Relaxed crystal structures

Hf3SiC (Cmcm), relaxed in PBEsol:
{"group": "Cmcm", "cell": {"a": 3.392, "b": 10.969, "c": 8.645}, "sites": [["Hf", "4c", 0, 0.0557, 0.25], ["Hf", "8f", 0, 0.3684, 0.0508], ["Si", "4c", 0, 0.7489, 0.25], ["C", "4a", 0, 0, 0]]}
